Relaxed crystal structures

LiVO(PO4)·2H2O (Cmce), relaxed in r2SCAN+U:
{"group": "Cmce", "cell": {"a": 8.984, "b": 8.997, "c": 12.684}, "sites": [["Li", "8f", 0, 0.1211, 0.0662], ["V", "8f", 0, 0.1206, 0.7092], ["H", "16g", 0.0835, 0.1472, 0.4632], ["H", "16g", 0.2278, 0.0177, 0.939], ["P", "8e", 0.25, 0.1262, 0.25], ["O", "8d", 0.1638, 0, 0], ["O", "8f", 0, 0.1056, 0.8337], ["O", "8f", 0, 0.1675, 0.5096], ["O", "16g", 0.1485, 0.2202, 0.1794], ["O", "16g", 0.1574, 0.0293, 0.327]]}

V(PO4)(OH) (P-1), relaxed in r2SCAN+U:
{"group": "P-1", "cell": {"a": 5.151, "b": 5.174, "c": 7.226, "alpha": 106.11, "beta": 108.19, "gamma": 99.36}, "sites": [["V", "1a", 0, 0, 0], ["V", "1b", 0, 0, 0.5], ["H", "2i", 0.3289, 0.9606, 0.3142], ["P", "2i", 0.3271, 0.6637, 0.7665], ["O", "2i", 0.1195, 0.6935, 0.8794], ["O", "2i", 0.1251, 0.9436, 0.2673], ["O", "2i", 0.2568, 0.3569, 0.6288], ["O", "2i", 0.2991, 0.8467, 0.6288], ["O", "2i", 0.3687, 0.2464, 0.0758]]}

Li3V2(HPO4)2(PO4)2 (P1), relaxed in r2SCAN+U:
{"group": "P1", "cell": {"a": 4.814, "b": 7.457, "c": 7.943, "alpha": 89.33, "beta": 89.4, "gamma": 75.53}, "sites": [["Li", "1a", 0, 0, 0], ["Li", "1a", 0.2163, 0.6866, 0.2598], ["Li", "1a", 0.5094, 0.4901, 0.7627], ["V", "1a", 0.1022, 0.8538, 0.6323], ["V", "1a", 0.6168, 0.3423, 0.1341], ["H", "1a", 0.0691, 0.3625, 0.6205], ["H", "1a", 0.584, 0.8589, 0.1453], ["P", "1a", 0.2477, 0.0837, 0.2904], ["P", "1a", 0.483, 0.1105, 0.783], ["P", "1a", 0.7372, 0.5879, 0.4788], ["P", "1a", 0.984, 0.6109, 0.9771], ["O", "1a", 0.0978, 0.6561, 0.8032], ["O", "1a", 0.1547, 0.0269, 0.4629], ["O", "1a", 0.2361, 0.5005, 0.0831], ["O", "1a", 0.2686, 0.9866, 0.805], ["O", "1a", 0.3578, 0.2877, 0.6895], ["O", "1a", 0.3765, 0.8964, 0.195], ["O", "1a", 0.4593, 0.2016, 0.3049], ["O", "1a", 0.4793, 0.6959, 0.5856], ["O", "1a", 0.6024, 0.1478, 0.9523], ["O", "1a", 0.6312, 0.5401, 0.3111], ["O", "1a", 0.7476, 0.9852, 0.684], ["O", "1a", 0.7647, 0.4943, 0.9554], ["O", "1a", 0.865, 0.7909, 0.0723], ["O", "1a", 0.8585, 0.4103, 0.5846], ["O", "1a", 0.9589, 0.7045, 0.4579], ["O", "1a", 0.9933, 0.1776, 0.18]]}
